Relaxed crystal structures

HfIrGe (P31m), no spin, relaxed in r2SCAN:
{"group": "P31m", "cell": {"a": 6.526, "c": 4.01}, "sites": [["Hf", "3c", 0.5749, 0, 0.5], ["Ir", "3c", 0.2477, 0, 0.051], ["Ge", "2b", "1/3", "2/3", -0.0058], ["Ge", "1a", 0, 0, 0.5499]]}

HfMoGe (P-62m), relaxed in r2SCAN:
{"group": "P-62m", "cell": {"a": 7.122, "c": 3.508}, "sites": [["Hf", "3g", 0.6046, 0, 0.5], ["Mo", "3f", 0.2587, 0, 0], ["Ge", "2c", "1/3", "2/3", 0], ["Ge", "1b", 0, 0, 0.5]]}

Hf2Mo3Ge (P63/mmc), relaxed in r2SCAN:
{"group": "P6_3/mmc", "cell": {"a": 5.284, "c": 8.691}, "sites": [["Hf", "4f", "1/3", "2/3", 0.0641], ["Mo", "6h", 0.8276, 0.6552, 0.25], ["Ge", "2a", 0, 0, 0]]}

Hf3Tc3GaGe2 (P-62m), relaxed in r2SCAN:
{"group": "P-62m", "cell": {"a": 7.034, "c": 3.44}, "sites": [["Hf", "3g", 0.6046, 0, 0.5], ["Tc", "3f", 0.2614, 0, 0], ["Ge", "2c", "1/3", "2/3", 0], ["Ga", "1b", 0, 0, 0.5]]}

Hf3Tc3ZnGe2 (P-62m), relaxed in r2SCAN:
{"group": "P-62m", "cell": {"a": 7.001, "c": 3.471}, "sites": [["Hf", "3g", 0.6144, 0, 0.5], ["Tc", "3f", 0.2616, 0, 0], ["Ge", "2c", "1/3", "2/3", 0], ["Zn", "1b", 0, 0, 0.5]]}

Hf3Mo3Ge2As (P-62m), relaxed in r2SCAN:
{"group": "P-62m", "cell": {"a": 7.132, "c": 3.469}, "sites": [["Hf", "3g", 0.6021, 0, 0.5], ["Mo", "3f", 0.2567, 0, 0], ["Ge", "2c", "1/3", "2/3", 0], ["As", "1b", 0, 0, 0.5]]}

Hf3Mo2ReGe3 (Amm2), relaxed in PBEsol:
{"group": "Amm2", "cell": {"a": 3.439, "b": 12.254, "c": 7.058}, "sites": [["Hf", "2b", 0.5, 0, 0.603], ["Hf", "4e", 0.5, 0.3029, 0.7026], ["Re", "2a", 0, 0, 0.2639], ["Mo", "4d", 0, 0.1298, 0.8748], ["Ge", "4d", 0, 0.3331, 0.0051], ["Ge", "2b", 0.5, 0, 0.0028]]}

Hf3Mo2ReGe3 (Amm2), relaxed in r2SCAN:
{"group": "Amm2", "cell": {"a": 3.46, "b": 12.329, "c": 7.101}, "sites": [["Hf", "2b", 0.5, 0, 0.603], ["Hf", "4e", 0.5, 0.304, 0.6999], ["Re", "2a", 0, 0, 0.2625], ["Mo", "4d", 0, 0.1296, 0.8728], ["Ge", "4d", 0, 0.3329, 0.0034], ["Ge", "2b", 0.5, 0, 0.0017]]}

Hf3MoTc2Ge3 (Amm2), relaxed in PBEsol:
{"group": "Amm2", "cell": {"a": 3.423, "b": 12.137, "c": 7.048}, "sites": [["Hf", "2b", 0.5, 0, 0.603], ["Hf", "4e", 0.5, 0.3004, 0.7027], ["Mo", "2a", 0, 0, 0.2589], ["Tc", "4d", 0, 0.1292, 0.8718], ["Ge", "4d", 0, 0.333, 0.0019], ["Ge", "2b", 0.5, 0, -0.0014]]}

Hf3NbTc2Ge3 (Amm2), relaxed in PBEsol:
{"group": "Amm2", "cell": {"a": 3.445, "b": 12.2, "c": 7.123}, "sites": [["Hf", "2b", 0.5, 0, 0.607], ["Hf", "4e", 0.5, 0.2985, 0.7001], ["Nb", "2a", 0, 0, 0.2553], ["Tc", "4d", 0, 0.1294, 0.8679], ["Ge", "4d", 0, 0.3328, -0.0017], ["Ge", "2b", 0.5, 0, -0.0086]]}

Hf3Mo3Ge2As (P-6), relaxed in r2SCAN:
{"group": "P-6", "cell": {"a": 7.106, "c": 3.498}, "sites": [["Hf", "3k", 0.6058, 0.0048, 0.5], ["Mo", "3j", 0.2583, -0.0007, 0], ["Ge", "1c", "1/3", "2/3", 0], ["As", "1e", "2/3", "1/3", 0], ["Ge", "1b", 0, 0, 0.5]]}

Hf3Tc3BeGe2 (P-62m), relaxed in PBEsol:
{"group": "P-62m", "cell": {"a": 6.879, "c": 3.377}, "sites": [["Hf", "3g", 0.6215, 0, 0.5], ["Tc", "3f", 0.2463, 0, 0], ["Ge", "2c", "1/3", "2/3", 0], ["Be", "1b", 0, 0, 0.5]]}

Hf2MoGe2 (P4/mbm), no spin, relaxed in r2SCAN:
{"group": "P4/mbm", "cell": {"a": 6.775, "c": 3.782}, "sites": [["Mo", "2a", 0, 0, 0], ["Hf", "4h", 0.1732, 0.6732, 0.5], ["Ge", "4g", 0.3684, 0.8684, 0]]}

Hf3W2ReGe3 (Amm2), relaxed in r2SCAN:
{"group": "Amm2", "cell": {"a": 3.462, "b": 12.302, "c": 7.106}, "sites": [["Hf", "2b", 0.5, 0, 0.603], ["Hf", "4e", 0.5, 0.3023, 0.7013], ["Re", "2a", 0, 0, 0.264], ["W", "4d", 0, 0.1288, 0.8732], ["Ge", "4d", 0, 0.3329, 0.0041], ["Ge", "2b", 0.5, 0, 0.0058]]}
